Relaxed structures from a DFT study of the aqueous cleavage of the Si-Si bond of SiH2(OH)-SiH(SiH3)2 (a cluster model of silicon) by HF2⁻; 3 further explicit waters

They can include metastable forms and fragments. Learned potentials proposed many of the starting structures.

The reactants' complex (2 F, 17 H, 4 O and 4 Si atoms, charge -1, singlet), relaxed in B3LYP-D4 in a continuum of water:
27
pbc="F F F"
O 0.123 -1.198 -0.11
Si 1.637 -0.519 -0.012
Si 1.573 1.813 -0.29
Si 3.74 2.693 -0.086
Si 0.197 2.786 1.342
F -3.251 -2.837 -1.427
F -3.842 -2.114 0.662
O -1.704 -0.723 -2.271
O -0.724 -3.794 -0.863
O -1.787 -0.717 1.642
H -0.573 -0.977 0.581
H 2.434 -1.156 -1.089
H 2.27 -0.835 1.298
H 1.035 2.14 -1.642
H 4.275 2.396 1.269
H 3.73 4.168 -0.273
H 4.656 2.098 -1.094
H -1.201 2.29 1.231
H 0.709 2.441 2.695
H 0.178 4.267 1.21
H -3.573 -2.471 -0.35
H -1.002 -0.815 -1.596
H -2.314 -1.46 -2.056
H -0.327 -2.939 -0.599
H -1.642 -3.55 -1.102
H -2.575 -1.208 1.303
H -2.042 0.218 1.625

The products' complex (2 F, 17 H, 4 O and 4 Si atoms, charge -1, singlet), relaxed in B3LYP-D4 in a continuum of water:
27
pbc="F F F"
O 0.931 1.639 -0.297
Si 0.098 2.672 0.756
Si -1.511 -1.107 -0.557
Si -2.827 0.589 -1.505
Si 0.132 -1.789 -2.086
F 0.647 1.675 2.1
F -0.424 3.675 -0.577
O 1.648 -2.417 1.721
O 2.669 -0.353 0.266
O 0.259 -0.684 3.441
H 0.355 0.16 2.954
H -1.312 2.349 1.091
H 0.815 3.83 1.352
H -2.388 -2.273 -0.256
H -3.675 0.004 -2.579
H -1.976 1.642 -2.114
H -3.72 1.22 -0.498
H 1.025 -2.826 -1.506
H 0.962 -0.638 -2.526
H -0.529 -2.367 -3.288
H 1.999 -1.709 1.123
H 0.707 -1.342 2.864
H 1.065 -2.952 1.163
H 0.846 1.878 -1.231
H 3.075 -0.59 -0.581
H -0.9 -0.656 0.715
H 2.026 0.371 0.053

An intermediate (2 F, 17 H, 4 O and 4 Si atoms, charge -1, singlet), relaxed in B3LYP-D4 in a continuum of water:
27
pbc="F F F"
O -1.458 0.665 1.039
Si -1.766 0.364 -0.794
Si 0.395 -0.52 -1.136
Si 1.743 1.155 -2.072
Si 0.332 -2.282 -2.68
F -2.067 0.17 -2.536
F -3.148 1.879 2.19
O 1.683 -0.278 3.072
O -0.726 -1.528 2.578
O 0.761 2.006 1.86
H -1.266 -0.154 1.557
H -2.898 -0.551 -0.476
H -2.019 1.826 -0.905
H 1.088 -0.995 0.097
H 3.098 0.666 -2.448
H 1.105 1.704 -3.3
H 1.928 2.287 -1.119
H 1.624 -3.024 -2.728
H -0.732 -3.268 -2.344
H 0.059 -1.775 -4.052
H -2.398 1.33 1.679
H 1.453 0.571 2.617
H 2.396 -0.662 2.539
H 0.179 -1.176 2.768
H -0.579 -2.302 2.014
H -0.057 1.584 1.487
H 1.267 2.307 1.09

An intermediate (2 F, 17 H, 4 O and 4 Si atoms, charge -1, singlet), relaxed in B3LYP-D4 in a continuum of water:
27
pbc="F F F"
O -1.125 0.025 2.104
Si -0.251 -1.341 2.237
Si 0.522 -0.901 -1.724
Si 2.263 0.577 -1.143
Si 1.62 -2.895 -1.114
F -3.299 -0.026 0.874
F -0.41 -1.918 3.754
O 0.008 2.451 1.422
O -1.359 2.968 -0.862
O -2.339 0.585 -1.213
H -2.803 0.291 -0.259
H 1.177 -1.022 2.09
H -0.749 -2.411 1.354
H 0.863 -0.987 -3.206
H 2.071 1.936 -1.744
H 3.67 0.203 -1.504
H 2.318 0.828 0.334
H 1.846 -3.014 0.36
H 2.972 -3.12 -1.72
H 0.838 -4.121 -1.477
H -0.373 1.583 1.696
H -2.021 3.649 -0.666
H -2.04 -0.001 1.657
H 0.934 2.254 1.209
H -0.843 2.847 -0.02
H -1.49 0.022 -1.335
H -2.004 1.54 -1.104
